Relaxed crystal structures

MnFeNi6 (Fm-3m), relaxed in r2SCAN:
{"group": "Fm-3m", "cell": {"a": 7.058}, "sites": [["Mn", "4a", 0, 0, 0], ["Fe", "4b", 0.5, 0.5, 0.5], ["Ni", "24d", 0, 0.25, 0.25]]}

MnCoNi6 (Fm-3m), relaxed in r2SCAN:
{"group": "Fm-3m", "cell": {"a": 7.033}, "sites": [["Mn", "4a", 0, 0, 0], ["Co", "4b", 0.5, 0.5, 0.5], ["Ni", "24d", 0, 0.25, 0.25]]}

MnFeNi8 (P4/m), relaxed in r2SCAN:
{"group": "P4/m", "cell": {"a": 5.565, "c": 3.538}, "sites": [["Mn", "1a", 0, 0, 0], ["Fe", "1d", 0.5, 0.5, 0.5], ["Ni", "4j", 0.1986, 0.4042, 0], ["Ni", "4k", 0.6947, 0.8978, 0.5]]}
